Relaxed point defects in TbBiCu2O2S2 (P4mm)

Each is one defect in a periodic cell, named by the atoms that it adds and removes. Nearby atoms may have rearranged, and its site needn't be the most stable one. Unless it was free, the lattice is the bulk crystal's, which may come from another functional.

Tb in place of one Cu atom (Bi8Cu15O16S16Tb9, charge +2), loosely relaxed in r2SCAN:
64
Lattice="-7.661 -7.661 0 7.661 -7.661 0 0 -7.661 8.5032" pbc="T T T"
O 0.012 -13.395 0.022
O -1.925 -11.489 0.013
O 1.903 -11.486 0.017
O -3.85 -9.586 0.003
O -5.759 -7.659 0.021
O -3.849 -5.732 0.003
O -1.925 -3.829 0.011
O 1.903 -3.832 0.015
O 0.013 -1.922 0.021
Tb -3.791 -7.66 1.13
Tb -0.061 -15.32 1.156
Tb -3.827 -11.506 1.207
Tb -0.031 -11.469 1.211
Tb 3.834 -11.472 1.207
Tb -0.003 -7.66 1.183
Tb 3.801 -7.661 1.196
Tb -0.032 -3.85 1.209
S -1.956 -13.381 2.631
S -1.868 -9.579 2.618
S 5.705 -9.595 2.632
S -1.869 -5.738 2.617
S 1.936 -13.38 2.727
S -5.725 -9.594 2.726
S 1.926 -9.585 2.66
S 1.924 -5.734 2.655
Cu -2.092 -15.315 4.003
Cu -1.752 -7.656 4.027
Cu -0.157 -17.33 4.102
Cu -0.168 -13.313 4.117
Cu 4.057 -13.319 4.121
Cu -3.599 -9.654 4.126
Cu 0.068 -9.574 4.129
Cu 1.935 -7.66 4.146
Cu 0.071 -5.744 4.129
Cu -3.836 -13.387 4.154
Cu -5.745 -11.513 4.197
Cu -1.906 -11.49 4.178
Cu 1.919 -11.463 4.204
Cu 5.757 -11.489 4.176
Cu 3.834 -9.588 4.158
Tb 1.935 -15.321 4.399
S -0.01 -19.158 5.548
S -0.317 -15.322 5.51
S -0.01 -11.479 5.549
S 0.031 -7.659 5.55
S -3.869 -15.317 5.56
S 4.15 -15.318 5.553
S -3.837 -11.471 5.553
S 3.828 -11.506 5.556
Bi -1.956 -17.258 7.27
Bi 1.907 -17.29 7.343
Bi -5.763 -13.43 7.272
Bi -1.954 -13.382 7.271
Bi 1.907 -13.352 7.342
Bi 5.766 -13.389 7.283
Bi -1.896 -9.588 7.285
Bi 1.9 -9.548 7.269
O -0.003 -17.239 8.48
O 3.822 -17.237 8.486
O -1.914 -15.32 8.473
O 1.905 -15.32 8.493
O 5.726 -15.319 8.495
O -0.002 -13.402 8.48
O 3.823 -13.404 8.487

Cu in place of one O atom (Bi8Cu17O15S16Tb8, charge +1), relaxed in r2SCAN:
64
Lattice="-7.661 -7.661 0 7.661 -7.661 0 0 -7.661 8.5032" pbc="T T T"
O -1.916 -11.503 0.008
O 1.916 -11.542 0.001
O 0.023 -9.61 0.024
O 3.798 -9.599 0.044
O 1.888 -7.66 0
O 0.023 -5.712 0.023
O 3.798 -5.722 0.044
O -1.917 -3.819 0.007
O 1.916 -3.78 0.001
O -0.077 -13.574 0.06
O 5.623 -7.66 0.084
O -0.077 -1.747 0.06
Tb 0.017 -11.586 1.175
Tb -3.842 -11.458 1.224
Tb 3.819 -11.524 1.223
Tb -3.774 -7.661 1.228
Tb 0 -7.66 1.227
Tb 0.016 -3.737 1.174
Tb 3.742 -7.661 1.26
Tb -0.239 -15.322 1.532
S 1.908 -13.476 2.608
S -1.926 -9.583 2.632
S -5.754 -9.507 2.609
S -1.926 -5.737 2.632
S -1.94 -13.391 2.727
S 1.914 -9.606 2.663
S 5.719 -9.592 2.727
S 1.914 -5.714 2.664
Cu -2.037 -7.66 4.045
Cu 3.838 -13.455 4.097
Cu -3.832 -13.347 4.109
Cu 1.945 -11.555 4.147
Cu -5.716 -11.429 4.148
Cu 0.049 -9.615 4.083
Cu 3.829 -9.637 4.11
Cu -3.821 -9.528 4.097
Cu 0.051 -5.709 4.086
Cu 0.052 -17.272 4.154
Cu -1.942 -15.323 4.23
Cu 1.911 -15.325 4.195
Cu 0.054 -13.372 4.155
Cu 5.801 -11.556 4.171
Cu -1.861 -11.429 4.17
Cu 1.917 -7.663 4.165
S -0.1 -7.662 5.392
S 0.024 -19.157 5.543
S -3.86 -15.321 5.52
S -0.017 -15.321 5.528
S 3.871 -11.569 5.49
S 0.024 -11.486 5.543
S -3.789 -11.414 5.491
S 3.8 -15.321 5.557
Bi -5.499 -13.308 7.065
Bi 2.162 -9.676 7.064
Bi -1.83 -17.254 7.281
Bi 1.921 -17.255 7.289
Bi -1.831 -13.39 7.279
Bi 1.922 -13.389 7.288
Bi 5.698 -13.436 7.328
Bi -1.963 -9.546 7.328
Cu 0.728 -7.662 7.581
O -3.792 -17.192 8.484
O -1.872 -15.321 8.495
O -3.791 -13.452 8.484

Cu in place of one O atom (Bi8Cu17O15S16Tb8, charge +3), loosely relaxed in r2SCAN:
64
Lattice="-7.661 -7.661 0 7.661 -7.661 0 0 -7.661 8.5032" pbc="T T T"
O 0.115 -13.646 0.002
O -1.912 -11.517 0.015
O 3.809 -9.589 0.027
O 3.808 -5.732 0.027
O -1.913 -3.805 0.015
O 0.115 -1.674 0.002
O 0.01 -9.597 0.056
O -1.87 -7.661 0.068
O 1.897 -7.661 0.052
O 5.694 -7.661 0.067
O 0.01 -5.725 0.055
Tb 0.022 -11.591 1.164
Tb -3.849 -11.453 1.208
Tb 3.812 -11.53 1.209
Tb 0.022 -3.732 1.163
Tb -3.707 -7.662 1.325
Tb 0.023 -7.661 1.276
Tb 3.798 -7.661 1.254
Tb -0.19 -15.321 1.537
S 1.911 -13.489 2.636
S 1.96 -9.655 2.642
S -5.75 -9.493 2.635
S 1.96 -5.667 2.642
S -1.899 -13.402 2.72
S -1.947 -9.623 2.69
S 5.762 -9.582 2.72
S -1.948 -5.698 2.689
Cu 2.047 -7.662 4.027
Cu -3.79 -13.389 4.126
Cu 3.806 -13.436 4.116
Cu 1.943 -11.57 4.129
Cu -5.718 -11.413 4.128
Cu 0.089 -9.707 4.06
Cu 3.871 -9.595 4.127
Cu -3.854 -9.547 4.116
Cu -2.035 -7.661 4.073
Cu 0.09 -5.615 4.059
Cu 0.072 -17.235 4.181
Cu 0.072 -13.409 4.182
Cu -1.891 -11.497 4.183
Cu 5.769 -11.487 4.183
Cu -1.916 -15.325 4.278
Cu 1.929 -15.323 4.267
S 0.016 -7.66 5.166
S -3.859 -15.321 5.543
S 0.011 -19.139 5.567
S -0.009 -15.321 5.593
S 3.843 -15.321 5.591
S -3.839 -11.476 5.552
S 0.011 -11.504 5.568
S 3.822 -11.505 5.552
Bi -5.592 -13.153 7.023
Bi 2.066 -9.829 7.024
Bi -1.865 -17.214 7.324
Bi 1.884 -17.18 7.297
Bi 1.884 -13.464 7.297
Bi -1.866 -13.43 7.324
Bi 5.651 -13.416 7.307
Bi -2.009 -9.567 7.307
Cu 0.276 -7.66 7.297
O 1.915 -19.16 8.456
O -3.894 -17.134 8.488
O -3.895 -13.51 8.49
O 1.914 -11.483 8.456

Cu in place of one O atom (Bi8Cu17O15S16Tb8, charge -1), loosely relaxed in r2SCAN:
64
Lattice="-7.661 -7.661 0 7.661 -7.661 0 0 -7.661 8.5032" pbc="T T T"
O 3.848 -9.563 0.001
O -1.91 -7.616 0.023
O 3.861 -5.757 0.033
O -1.91 -3.81 0.028
O -1.913 -11.482 0.054
O 1.909 -11.455 0.08
O 5.71 -7.665 0.107
O -3.812 -5.766 0.087
O 1.919 -3.924 0.056
O 0.013 -13.454 0.177
O -3.8 -9.49 0.151
O -0.033 -1.83 0.209
Tb 0.015 -11.469 1.197
Tb 3.81 -11.478 1.193
Tb -3.888 -11.444 1.19
Tb 3.776 -7.651 1.204
Tb 0.009 -7.63 1.159
Tb 0.062 -3.802 1.189
Tb -0.144 -15.298 1.422
Tb -3.706 -7.627 1.373
S 1.793 -9.434 2.509
S -1.921 -13.361 2.719
S 1.978 -13.38 2.727
S 5.666 -9.559 2.729
S -5.742 -9.508 2.686
S -1.902 -9.537 2.657
S -1.881 -5.68 2.683
S 1.923 -5.704 2.67
Cu 1.859 -11.421 3.878
Cu 3.772 -9.456 3.974
Cu 0.07 -13.397 4.123
Cu -3.813 -13.307 4.135
Cu 3.851 -13.316 4.15
Cu -1.991 -11.389 4.135
Cu -0.059 -9.549 4.082
Cu -1.933 -7.581 4.125
Cu 1.919 -7.551 4.117
Cu 0.018 -5.699 4.131
Cu 0.099 -17.233 4.208
Cu -1.886 -15.301 4.16
Cu 5.716 -11.368 4.208
Cu -3.821 -9.548 4.165
Cu 1.947 -15.313 4.285
Cu -5.738 -11.515 4.254
S -0.01 -19.139 5.543
S -0.028 -15.294 5.534
S 3.888 -15.302 5.547
S -3.799 -15.22 5.498
S -0.113 -11.533 5.52
S -0.025 -7.65 5.473
S -3.832 -11.431 5.561
S 4.101 -11.73 5.818
Bi 2.079 -9.843 6.048
Bi 1.917 -17.339 7.298
Bi -1.93 -13.367 7.311
Bi 1.94 -13.383 7.318
Bi 5.747 -13.377 7.339
Bi -1.977 -17.221 7.356
Bi -1.839 -9.522 7.386
Bi -5.762 -13.867 7.461
Cu -5.787 -16.345 8.349
O -0.036 -17.219 8.473
O 1.907 -15.304 8.475
O -0.023 -13.386 8.478

Cu in place of one O atom (Bi8Cu17O15S16Tb8, charge +2, atomic moments summing to 0.7 μB), loosely relaxed in r2SCAN:
64
Lattice="-7.661 -7.661 0 7.661 -7.661 0 0 -7.661 8.5032" pbc="T T T"
O -0.018 -13.601 0.034
O -1.913 -11.506 0.014
O 0.023 -9.606 0.042
O 3.801 -9.595 0.045
O -1.872 -7.66 0.028
O 1.892 -7.66 0.024
O 0.023 -5.716 0.042
O 3.801 -5.726 0.044
O -1.914 -3.816 0.014
O -0.019 -1.721 0.036
O 5.645 -7.66 0.091
Tb 0.023 -11.586 1.171
Tb -3.845 -11.459 1.215
Tb 3.815 -11.524 1.215
Tb 0.009 -7.661 1.245
Tb 0.023 -3.736 1.171
Tb -3.748 -7.661 1.261
Tb 3.762 -7.66 1.264
Tb -0.217 -15.321 1.533
S 1.909 -13.476 2.612
S 1.935 -9.632 2.65
S -5.752 -9.507 2.611
S 1.935 -5.689 2.65
S -1.923 -13.389 2.728
S -1.943 -9.596 2.656
S 5.736 -9.594 2.728
S -1.943 -5.725 2.656
Cu -2.043 -7.66 4.05
Cu -3.816 -13.361 4.115
Cu 3.815 -13.447 4.104
Cu 1.945 -11.565 4.142
Cu -5.716 -11.419 4.142
Cu 0.068 -9.639 4.066
Cu 3.845 -9.623 4.115
Cu -3.844 -9.537 4.105
Cu 1.965 -7.663 4.097
Cu 0.07 -5.684 4.068
Cu 0.06 -17.259 4.161
Cu 1.917 -15.326 4.215
Cu 0.062 -13.386 4.163
Cu 5.787 -11.538 4.182
Cu -1.874 -11.447 4.183
Cu -1.932 -15.323 4.259
S -0.06 -7.661 5.3
S -3.863 -15.321 5.519
S 3.849 -11.534 5.522
S -3.812 -11.447 5.523
S 0.02 -19.158 5.55
S -0.008 -15.322 5.551
S 3.812 -15.321 5.568
S 0.02 -11.484 5.55
Bi -5.534 -13.256 7.044
Bi 2.126 -9.727 7.045
Bi -1.831 -17.235 7.302
Bi 1.911 -17.222 7.3
Bi -1.831 -13.408 7.299
Bi 1.91 -13.422 7.3
Bi 5.681 -13.435 7.336
Bi -1.98 -9.547 7.337
Cu 0.569 -7.662 7.444
O 1.916 -19.199 8.476
O -3.825 -17.172 8.482
O -3.825 -13.472 8.483
O 1.916 -11.444 8.476

Cu in place of one S atom (Bi8Cu17O16S15Tb8, charge +1), loosely relaxed in r2SCAN:
64
Lattice="-7.661 -7.661 0 7.661 -7.661 0 0 -7.661 8.5032" pbc="T T T"
O 0.003 -13.404 0.008
O -1.928 -11.5 0.015
O 1.906 -11.497 0.008
O 3.829 -9.577 0.027
O 1.902 -7.661 0.005
O 5.736 -7.662 0.03
O 3.829 -5.746 0.027
O -1.928 -3.823 0.015
O 1.907 -3.825 0.006
O 0.002 -1.918 0.008
Tb 0.004 -15.322 1.216
Tb -3.852 -11.488 1.217
Tb -0.012 -11.477 1.205
Tb 3.809 -11.496 1.217
Tb -3.824 -7.662 1.176
Tb -0.022 -7.661 1.203
Tb 3.807 -7.662 1.227
Tb -0.009 -3.846 1.203
S -1.91 -9.563 2.649
S -1.911 -5.759 2.648
S -1.884 -13.414 2.7
S 1.916 -13.427 2.705
S -5.745 -9.555 2.706
S 1.922 -9.581 2.669
S 5.777 -9.57 2.698
S 1.923 -5.742 2.67
Cu 0.029 -17.248 4.098
Cu -1.906 -15.322 4.061
Cu 1.942 -15.32 4.137
Cu -3.815 -13.381 4.141
Cu 0.03 -13.399 4.101
Cu 3.895 -13.414 4.12
Cu 5.735 -11.537 4.14
Cu -1.926 -11.449 4.141
Cu -3.767 -9.572 4.12
Cu 3.847 -9.603 4.14
Cu -5.723 -11.513 4.164
Cu 1.939 -11.473 4.163
Cu 0.041 -9.58 4.154
Cu -1.915 -7.663 4.163
Cu 1.942 -7.663 4.167
Cu 0.04 -5.745 4.153
S -0.015 -19.115 5.508
S -3.776 -15.323 5.509
S 3.79 -15.322 5.543
S -0.013 -11.53 5.511
S 3.829 -11.508 5.55
S -0.01 -7.661 5.521
Cu -0.001 -15.324 5.578
S -3.833 -11.473 5.55
Bi -1.942 -17.271 7.273
Bi 1.919 -17.237 7.282
Bi -5.758 -13.403 7.275
Bi -1.941 -13.375 7.271
Bi 1.918 -13.406 7.281
Bi 5.732 -13.415 7.301
Bi -1.929 -9.569 7.298
Bi 1.902 -9.58 7.275
O -3.843 -17.244 8.5
O -0.007 -17.233 8.488
O -5.752 -15.321 8.494
O -1.918 -15.322 8.473
O -3.842 -13.401 8.5
O -0.008 -13.411 8.487

Cu in place of one S atom (Bi8Cu17O16S15Tb8, charge -1), loosely relaxed in r2SCAN:
64
Lattice="-7.661 -7.661 0 7.661 -7.661 0 0 -7.661 8.5032" pbc="T T T"
O 0.03 -13.412 0.003
O -1.898 -11.546 0.041
O -3.863 -9.551 0.004
O 5.75 -7.662 0.027
O -3.863 -5.773 0.005
O -1.897 -3.776 0.044
O 0.029 -1.913 0.003
O 0.012 -9.566 0.073
O 1.9 -7.662 0.06
O 0.013 -5.756 0.073
O -1.955 -7.662 0.176
Tb 0.017 -15.323 1.224
Tb -3.817 -11.46 1.158
Tb -0.009 -11.496 1.207
Tb 3.844 -11.526 1.158
Tb -3.895 -7.662 1.249
Tb 3.828 -7.662 1.212
Tb -0.006 -3.829 1.208
Tb -0.004 -7.661 1.299
S 1.97 -13.387 2.609
S -5.689 -9.597 2.608
S -1.923 -13.39 2.652
S -1.894 -9.592 2.694
S 1.945 -9.587 2.69
S 5.739 -9.594 2.653
S -1.895 -5.73 2.695
S 1.945 -5.738 2.69
Cu -1.891 -15.322 3.926
Cu 0.024 -17.077 4.01
Cu 0.018 -13.559 4.016
Cu -3.807 -13.377 4.143
Cu 3.841 -13.423 4.14
Cu -5.735 -11.455 4.148
Cu 1.926 -11.53 4.148
Cu -3.82 -9.563 4.14
Cu 3.855 -9.608 4.142
Cu 1.758 -15.317 4.207
Cu -1.939 -11.467 4.163
Cu 5.72 -11.518 4.162
Cu 0.047 -9.627 4.192
Cu -1.941 -7.663 4.167
Cu 1.933 -7.663 4.166
Cu 0.048 -5.695 4.193
S -0.01 -19.003 5.469
S -3.758 -15.323 5.504
S 3.746 -15.323 5.499
S -0.008 -11.638 5.473
S -3.855 -11.472 5.544
S 3.806 -11.511 5.542
S -0.006 -7.661 5.492
Cu -0.169 -15.322 5.708
Bi -1.79 -17.027 7.203
Bi -1.788 -13.619 7.204
Bi 1.876 -17.202 7.286
Bi -5.709 -13.405 7.285
Bi 1.876 -13.445 7.285
Bi 5.751 -13.377 7.31
Bi -1.911 -9.608 7.31
Bi 1.951 -9.578 7.285
O 1.904 -19.13 8.474
O 3.819 -17.222 8.494
O -5.763 -15.322 8.482
O 3.819 -13.424 8.493
O 1.905 -11.515 8.472

Cu in place of one S atom (Bi8Cu17O16S15Tb8, charge -3), loosely relaxed in r2SCAN:
64
Lattice="-7.661 -7.661 0 7.661 -7.661 0 0 -7.661 8.5032" pbc="T T T"
O 0.001 -13.425 0.033
O -1.9 -11.523 0.032
O 1.883 -11.515 0.022
O -0.009 -9.546 0.037
O -5.783 -7.663 0.007
O 5.776 -7.666 0.016
O -0.011 -5.772 0.049
O 3.874 -5.792 0.014
O -1.904 -3.795 0.026
O 1.884 -3.786 0.046
O -0.003 -1.897 0.029
O -1.97 -7.662 0.137
O 1.941 -7.665 0.162
Tb -3.841 -11.497 1.106
Tb 3.823 -11.488 1.104
Tb -0.01 -11.471 1.171
Tb -3.9 -7.663 1.234
Tb 3.869 -7.658 1.23
Tb -0.007 -3.849 1.173
Tb -0.004 -15.324 1.259
Tb -0.018 -7.659 1.273
S -1.946 -13.395 2.645
S 1.987 -13.409 2.637
S -5.675 -9.569 2.645
S 5.709 -9.6 2.628
S -1.895 -9.586 2.693
S 1.927 -9.601 2.692
S -1.898 -5.735 2.69
S 1.93 -5.726 2.696
Cu 0.018 -13.561 4.046
Cu 0.013 -17.079 4.059
Cu -5.72 -11.475 4.143
Cu 1.941 -11.508 4.144
Cu 3.924 -9.542 4.149
Cu -1.903 -7.657 4.133
Cu 1.891 -7.666 4.13
Cu -1.786 -15.329 4.155
Cu 1.787 -15.317 4.159
Cu -3.742 -13.438 4.151
Cu 3.838 -13.423 4.154
Cu -1.913 -11.485 4.163
Cu 5.751 -11.493 4.161
Cu -3.824 -9.555 4.156
Cu 0.041 -9.623 4.183
Cu 0.039 -5.701 4.183
S 0.004 -19.001 5.467
S -3.9 -15.321 5.529
S 3.868 -15.319 5.535
S 0.004 -11.649 5.47
S -3.834 -11.495 5.511
S 3.833 -11.479 5.505
S -0.01 -7.663 5.494
Cu -0.021 -15.323 5.804
Bi -1.813 -17.005 7.126
Bi 1.777 -16.998 7.14
Bi 1.743 -13.69 7.089
Bi -1.804 -13.642 7.136
Bi -5.737 -13.375 7.329
Bi 5.713 -13.379 7.342
Bi -1.937 -9.602 7.333
Bi 1.928 -9.621 7.333
O -3.859 -17.199 8.496
O 3.856 -17.192 8.493
O -3.863 -13.443 8.496

Cu in place of one S atom (Bi8Cu17O16S15Tb8, charge -2, atomic moments summing to 0.7 μB), loosely relaxed in r2SCAN:
64
Lattice="-7.661 -7.661 0 7.661 -7.661 0 0 -7.661 8.5032" pbc="T T T"
O 0.016 -13.418 0.01
O -1.903 -11.537 0.035
O 5.764 -7.661 0.019
O -1.903 -3.784 0.036
O 0.016 -1.905 0.011
O 0.002 -9.559 0.068
O 1.921 -7.661 0.122
O 0 -5.765 0.067
O -1.966 -7.661 0.16
Tb -3.832 -11.479 1.126
Tb 3.828 -11.504 1.126
Tb 0.012 -15.322 1.238
Tb -0.01 -11.492 1.19
Tb -3.902 -7.661 1.237
Tb 3.854 -7.661 1.228
Tb -0.01 -3.833 1.191
Tb -0.017 -7.661 1.294
S -1.94 -13.39 2.644
S 1.978 -13.394 2.617
S -5.682 -9.59 2.617
S 5.722 -9.592 2.645
S -1.899 -9.59 2.695
S 1.93 -9.592 2.694
S -1.899 -5.734 2.694
S 1.931 -5.73 2.694
Cu 0.032 -17.067 4.023
Cu -1.801 -15.321 4.041
Cu 0.03 -13.577 4.027
Cu -3.78 -13.414 4.138
Cu 3.837 -13.421 4.148
Cu -5.729 -11.463 4.149
Cu 1.931 -11.522 4.148
Cu -3.824 -9.564 4.148
Cu 3.882 -9.571 4.137
Cu 1.796 -15.322 4.21
Cu -1.932 -11.475 4.16
Cu 5.729 -11.51 4.16
Cu 0.043 -9.628 4.194
Cu -1.93 -7.663 4.155
Cu 1.914 -7.662 4.16
Cu 0.044 -5.694 4.193
S -0.008 -18.992 5.468
S -3.831 -15.323 5.522
S 3.808 -15.322 5.518
S -0.007 -11.651 5.469
S -3.846 -11.489 5.528
S 3.814 -11.495 5.528
S -0.014 -7.66 5.493
Cu -0.064 -15.325 5.778
Bi 1.822 -17.1 7.221
Bi -1.785 -17.005 7.165
Bi -1.785 -13.641 7.163
Bi 1.824 -13.543 7.225
Bi -5.722 -13.386 7.3
Bi 5.733 -13.377 7.326
Bi -1.93 -9.607 7.324
Bi 1.939 -9.598 7.299
O 1.888 -19.137 8.482
O -3.867 -17.21 8.497
O 3.833 -17.202 8.491
O -5.772 -15.323 8.484
O -3.866 -13.434 8.497
O 3.832 -13.442 8.489
O 1.888 -11.509 8.482

Cu in place of one S atom (Bi8Cu17O16S15Tb8, charge -4, atomic moments summing to 0.8 μB), loosely relaxed in r2SCAN:
64
Lattice="-7.661 -7.661 0 7.661 -7.661 0 0 -7.661 8.5032" pbc="T T T"
O -0.004 -13.435 0.043
O -1.893 -11.535 0.049
O 1.877 -11.537 0.038
O -0.008 -9.57 0.047
O -3.876 -9.537 0.017
O 3.874 -9.539 0.027
O -5.792 -7.662 0.029
O 5.774 -7.664 0.033
O -3.877 -5.784 0.013
O 3.886 -5.783 0.047
O -1.897 -3.787 0.042
O -0.005 -1.889 0.039
O -1.959 -7.661 0.092
O 1.933 -7.663 0.112
O -0.01 -5.751 0.051
O 1.88 -3.774 0.054
Tb -3.842 -11.491 1.109
Tb 3.818 -11.492 1.102
Tb -0.007 -11.478 1.184
Tb -3.877 -7.662 1.213
Tb -0.016 -7.659 1.227
Tb 3.839 -7.661 1.214
Tb -0.007 -3.845 1.183
Tb -0.007 -15.324 1.283
S 5.732 -9.596 2.639
S -1.922 -13.396 2.654
S 1.972 -13.397 2.651
S -5.693 -9.583 2.659
S -1.905 -9.574 2.683
S 1.931 -9.586 2.68
S -1.907 -5.747 2.68
S 1.934 -5.739 2.684
Cu 0.021 -17.123 4.136
Cu 0.03 -13.525 4.13
Cu -3.734 -13.446 4.142
Cu -5.735 -11.478 4.15
Cu 1.927 -11.505 4.149
Cu 0.039 -9.581 4.14
Cu 3.93 -9.533 4.14
Cu -1.899 -7.657 4.136
Cu 1.892 -7.665 4.136
Cu 0.038 -5.742 4.139
Cu -1.771 -15.328 4.167
Cu 1.785 -15.322 4.165
Cu 3.834 -13.426 4.154
Cu -1.899 -11.495 4.153
Cu 5.764 -11.484 4.15
Cu -3.828 -9.555 4.156
S -0.001 -19.123 5.489
S -3.892 -15.322 5.529
S 3.865 -15.32 5.532
S -3.829 -11.505 5.489
S 0.001 -11.524 5.489
S 3.835 -11.473 5.484
S -0.012 -7.662 5.504
Cu -0.023 -15.327 5.822
Bi 1.699 -16.975 7.05
Bi 1.683 -13.69 7.017
Bi -1.747 -16.995 7.056
Bi -1.745 -13.65 7.068
Bi -5.732 -13.374 7.349
Bi 5.707 -13.375 7.364
Bi -1.948 -9.606 7.357
Bi 1.934 -9.617 7.352

Cu in place of one Tb atom (Bi8Cu17O16S16Tb7, charge -2), loosely relaxed in r2SCAN:
64
Lattice="-7.661 -7.661 0 7.661 -7.661 0 0 -7.661 8.5032" pbc="T T T"
O -1.934 -11.483 0.028
O 1.917 -11.484 0.032
O -3.826 -9.579 0.028
O 0.002 -9.585 0.04
O 3.824 -9.582 0.024
O -1.932 -7.66 0.044
O 1.921 -7.66 0.044
O -3.826 -5.739 0.028
O 0.002 -5.734 0.038
O 3.825 -5.735 0.023
O -1.933 -3.835 0.027
O 1.918 -3.832 0.031
Cu -0.025 -15.319 0.738
Tb -0.012 -11.56 1.223
Tb -3.838 -11.492 1.249
Tb 3.824 -11.489 1.247
Tb -3.909 -7.658 1.226
Tb -0.008 -7.658 1.234
Tb 3.895 -7.659 1.23
Tb -0.012 -3.76 1.222
S -1.951 -13.366 2.676
S 1.968 -13.35 2.678
S -5.691 -9.629 2.677
S -1.892 -9.566 2.684
S 1.917 -9.563 2.675
S 5.71 -9.614 2.676
S -1.893 -5.753 2.685
S 1.918 -5.756 2.676
Cu 0.029 -17.21 4.059
Cu -1.886 -15.321 4.131
Cu 1.9 -15.321 4.061
Cu -3.794 -13.386 4.141
Cu 0.028 -13.432 4.06
Cu 3.87 -13.385 4.127
Cu -3.789 -9.596 4.126
Cu 0.044 -9.595 4.141
Cu 3.867 -9.594 4.14
Cu 0.045 -5.725 4.142
Cu -5.717 -11.489 4.162
Cu -1.918 -11.5 4.17
Cu 1.942 -11.49 4.163
Cu 5.744 -11.482 4.169
Cu -1.921 -7.66 4.176
Cu 1.939 -7.661 4.165
S 0.002 -19.123 5.52
S -3.814 -15.32 5.523
S 0.01 -15.321 5.514
S 3.786 -15.321 5.508
S 0 -11.518 5.521
S -0.001 -7.66 5.529
S -3.835 -11.484 5.583
S 3.824 -11.494 5.582
Bi -1.924 -17.239 7.318
Bi 1.911 -17.238 7.315
Bi -5.777 -13.427 7.308
Bi -1.926 -13.403 7.32
Bi 1.911 -13.403 7.317
Bi 5.755 -13.425 7.292
Bi -1.906 -9.554 7.296
Bi 1.882 -9.549 7.304
O -0.01 -21.026 8.448
O -0.009 -9.613 8.449
O -5.741 -15.32 8.48
O 5.702 -15.319 8.454

Cu in place of one Tb atom (Bi8Cu17O16S16Tb7, charge -1, atomic moments summing to 1 μB), loosely relaxed in r2SCAN:
64
Lattice="-7.661 -7.661 0 7.661 -7.661 0 0 -7.661 8.5032" pbc="T T T"
O -1.922 -11.488 0.029
O 1.902 -11.491 0.032
O -3.832 -9.572 0.027
O 3.828 -9.572 0.023
O -3.832 -5.747 0.028
O 3.829 -5.746 0.023
O -1.923 -3.831 0.029
O 1.902 -3.829 0.033
O -0.003 -9.585 0.061
O -1.934 -7.659 0.065
O 1.916 -7.659 0.066
O -0.003 -5.734 0.061
Cu -0.01 -15.321 0.303
Tb -0.016 -11.564 1.243
Tb -3.912 -7.66 1.244
Tb 3.894 -7.659 1.244
Tb -0.015 -3.756 1.244
Tb -3.84 -11.492 1.254
Tb 3.82 -11.487 1.255
Tb -0.011 -7.66 1.267
S -1.944 -13.373 2.689
S 1.967 -13.358 2.687
S -5.694 -9.62 2.688
S -1.901 -9.576 2.69
S 1.923 -9.571 2.682
S 5.717 -9.606 2.69
S -1.901 -5.743 2.691
S 1.924 -5.747 2.683
Cu 0.035 -17.217 4.085
Cu 1.91 -15.319 4.093
Cu -3.793 -13.391 4.142
Cu 0.035 -13.422 4.085
Cu 3.866 -13.387 4.132
Cu -3.794 -9.593 4.132
Cu 0.046 -9.596 4.147
Cu 3.868 -9.588 4.141
Cu 0.047 -5.724 4.148
Cu -1.892 -15.32 4.153
Cu -5.721 -11.486 4.162
Cu -1.913 -11.503 4.172
Cu 1.939 -11.493 4.163
Cu 5.749 -11.477 4.171
Cu -1.919 -7.661 4.179
Cu 1.939 -7.66 4.172
S 0.001 -19.132 5.548
S 0.011 -15.319 5.536
S 3.803 -15.32 5.537
S 0.001 -11.507 5.549
S -0.003 -7.66 5.529
S -3.827 -15.32 5.551
S -3.836 -11.487 5.596
S 3.825 -11.49 5.596
Bi -1.915 -17.224 7.325
Bi 1.891 -17.224 7.325
Bi -5.72 -13.369 7.261
Bi -1.915 -13.418 7.322
Bi 1.893 -13.417 7.325
Bi 5.696 -13.367 7.253
Bi -1.965 -9.612 7.253
Bi 1.941 -9.613 7.262
O -0.006 -21.078 8.45
O -5.767 -15.321 8.462
O 5.747 -15.32 8.451
O -0.007 -9.564 8.45

Cu in place of one Bi atom (Bi7Cu17O16S16Tb8, charge -2), loosely relaxed in r2SCAN:
64
Lattice="-7.661 -7.661 0 7.661 -7.661 0 0 -7.661 8.5032" pbc="T T T"
O 1.9 -7.756 0.069
O -0.1 -5.745 0.071
O 3.898 -5.746 0.06
O 1.9 -3.733 0.072
Tb -0.014 -15.317 1.174
Tb -3.849 -11.492 1.183
Tb -0.014 -11.495 1.172
Tb 3.809 -11.496 1.175
Tb -3.852 -7.655 1.176
Tb -0.013 -7.662 1.184
Tb 3.811 -7.66 1.184
Tb -0.014 -3.829 1.184
S 1.914 -13.406 2.642
S -1.912 -9.576 2.629
S 5.748 -9.576 2.63
S -1.868 -13.405 2.663
S 1.914 -9.633 2.67
S -5.746 -9.52 2.668
S -1.982 -5.745 2.676
S 1.927 -5.744 2.662
Cu -3.764 -13.406 4.115
Cu 0.057 -13.407 4.137
Cu -5.736 -11.445 4.125
Cu -3.777 -9.562 4.129
Cu 3.884 -9.591 4.13
Cu 1.924 -7.708 4.124
Cu 0.011 -5.746 4.067
Cu 0.029 -17.205 4.155
Cu -1.879 -15.346 4.159
Cu 1.933 -15.289 4.208
Cu 3.81 -13.407 4.206
Cu -1.878 -11.468 4.16
Cu 1.931 -11.527 4.212
Cu 5.732 -11.486 4.171
Cu 0.028 -9.608 4.157
Cu -1.929 -7.669 4.168
S -0.006 -19.158 5.483
S -3.839 -15.318 5.491
S -3.838 -11.493 5.491
S -0.007 -7.654 5.483
S -0.005 -15.301 5.552
S 3.827 -15.344 5.555
S -0.005 -11.512 5.553
S 3.826 -11.47 5.555
Bi -1.928 -17.236 7.24
Bi -5.759 -13.406 7.248
Bi -1.929 -9.577 7.24
Bi 1.905 -17.151 7.262
Bi -1.841 -13.407 7.261
Bi 5.639 -13.407 7.261
Bi 1.905 -9.662 7.262
Cu 1.896 -13.405 8.007
O -0.013 -21.068 8.471
O -1.925 -19.136 8.478
O 1.9 -19.149 8.479
O -3.818 -17.225 8.474
O -0.03 -17.246 8.475
O 3.844 -17.247 8.474
O -5.761 -15.324 8.479
O -1.938 -15.339 8.484
O 5.736 -15.338 8.479
O -3.836 -13.406 8.474
O -1.937 -11.474 8.482
O -0.03 -9.566 8.476
